Relaxed structures: Pm-3m HoTl(110) on F-43m ZnTe(110)

4 cells of HoTl(110) on 3 of ZnTe(110), with [001] along [1-1-2]; the film is strained by −0.1% and −0.1% in the plane and +0.3% along its normal. The learned potential PET-MAD placed the film on the substrate, for up to three pairs of terminations. DFT then relaxed up to 6 Å on each side of the interface, with the rest of the substrate held and the rest of the film rigid, and the same atoms of each slab alone.

The interface (20 Ho, 27 Te, 20 Tl and 27 Zn atoms), relaxed in r2SCAN+rVV10:
94
Lattice="4.303 6.0853 0 -8.606 6.0853 0 0 0 44.8" pbc="T T F"
Te -2.155 4.4 6.986
Te 2.148 4.4 6.986
Te -2.155 10.485 6.986
Zn -4.308 5.62 7.714
Zn -0.005 5.62 7.714
Zn -4.308 11.705 7.714
Zn -2.153 3.059 9.246
Zn 2.15 3.059 9.246
Zn -2.153 9.144 9.246
Te -0.003 1.528 9.351
Te -4.306 7.613 9.351
Te -0.003 7.614 9.351
Te -2.151 4.547 11.455
Te 2.152 4.547 11.455
Zn -4.302 6.075 11.498
Zn 0.001 6.075 11.498
Te -2.151 10.633 11.455
Zn -4.302 12.16 11.498
Te 0 1.521 13.621
Zn -2.151 3.043 13.621
Zn 2.151 3.043 13.621
Te -4.303 7.607 13.621
Te 0 7.607 13.621
Zn -2.151 9.128 13.621
Zn 0 0 15.772
Te -6.454 4.564 15.772
Te -2.151 4.564 15.772
Te 2.151 4.564 15.772
Zn -4.303 6.085 15.772
Zn 0 6.085 15.772
Te 0 1.521 17.924
Zn -2.151 3.043 17.924
Zn 2.151 3.043 17.924
Te -4.303 7.607 17.924
Te 0 7.607 17.924
Zn -2.151 9.128 17.924
Te 2.169 4.54 20.047
Te -2.131 4.595 20.048
Zn -0.015 0.012 20.101
Zn -4.311 6.068 20.073
Zn 0.049 6.066 20.064
Te -2.172 10.653 20.055
Zn -2.117 3.035 22.133
Zn -2.171 9.017 22.087
Te 0.01 7.604 22.241
Zn -6.482 9.071 22.163
Te -0.005 1.478 22.29
Te -4.338 7.519 22.274
Te 2.15 4.611 24.174
Te -2.129 4.474 24.407
Te -2.334 10.438 24.36
Zn -0.037 0.171 24.623
Zn -4.365 6.164 24.602
Zn 0.882 7.896 24.762
Ho -4.66 9.175 26.169
Ho 0.155 5.564 26.385
Tl 0.89 2.473 26.629
Ho -6.38 5.825 26.951
Tl -1.039 8.715 27.024
Ho -2.187 2.923 27.079
Tl -3.261 6.216 27.103
Tl 3.334 6.028 27.263
Ho 2.142 4.323 29.497
Tl -5.268 7.493 29.484
Tl -3.238 10.315 29.539
Tl -0.971 4.327 29.616
Ho -4.311 4.382 29.613
Tl 1.058 7.378 29.626
Ho -2.067 7.318 29.653
Ho 0.122 1.294 29.824
Ho -2.098 2.826 32.276
Tl 1.129 2.826 32.276
Ho -6.401 5.869 32.276
Tl -3.173 5.869 32.276
Ho 0.054 5.869 32.276
Tl 3.281 5.869 32.276
Ho -4.249 8.912 32.276
Tl -1.022 8.912 32.276
Ho 0.056 1.305 34.946
Ho -4.247 4.348 34.946
Ho 2.208 4.348 34.946
Ho -2.095 7.39 34.946
Tl -1.019 4.347 34.95
Tl -5.321 7.39 34.95
Tl 1.133 7.39 34.95
Tl -3.17 10.432 34.95
Ho -2.097 2.815 37.645
Ho -6.4 5.857 37.645
Ho 0.054 5.857 37.645
Ho -4.249 8.9 37.645
Tl 1.135 2.814 37.75
Tl -3.168 5.857 37.75
Tl 3.287 5.857 37.75
Tl -1.016 8.899 37.75

The strained slab of Pm-3m HoTl(110) alone (20 Ho and 20 Tl atoms), relaxed in r2SCAN+rVV10:
40
Lattice="4.303 6.0853 0 -8.606 6.0853 0 0 0 25.6" pbc="T T F"
Tl 1.492 2.468 7.384
Tl -2.778 5.553 7.384
Tl 3.677 5.553 7.385
Tl -0.66 8.553 7.385
Ho -1.779 2.527 7.476
Ho -6.026 5.534 7.493
Ho 0.428 5.533 7.494
Ho -3.93 8.611 7.474
Ho 0.233 1.118 10.191
Ho -4.053 4.154 10.207
Tl -0.831 4.163 10.182
Ho 2.401 4.154 10.207
Tl -5.144 7.195 10.18
Ho -1.919 7.204 10.192
Tl 1.311 7.195 10.18
Tl -2.983 10.248 10.181
Ho -1.985 2.705 12.848
Tl 1.243 2.705 12.848
Ho -6.288 5.747 12.848
Tl -3.06 5.747 12.848
Ho 0.167 5.747 12.848
Tl 3.394 5.747 12.848
Ho -4.136 8.79 12.848
Tl -0.909 8.79 12.848
Ho 0.169 1.184 15.518
Ho -4.134 4.226 15.518
Tl -0.905 4.226 15.523
Ho 2.321 4.226 15.518
Tl -5.208 7.268 15.523
Ho -1.982 7.269 15.518
Tl 1.246 7.268 15.523
Tl -3.057 10.311 15.523
Ho -1.984 2.693 18.218
Ho -6.287 5.736 18.218
Ho 0.167 5.736 18.218
Ho -4.136 8.779 18.218
Tl 1.248 2.693 18.322
Tl -3.055 5.735 18.322
Tl 3.4 5.735 18.322
Tl -0.903 8.778 18.322
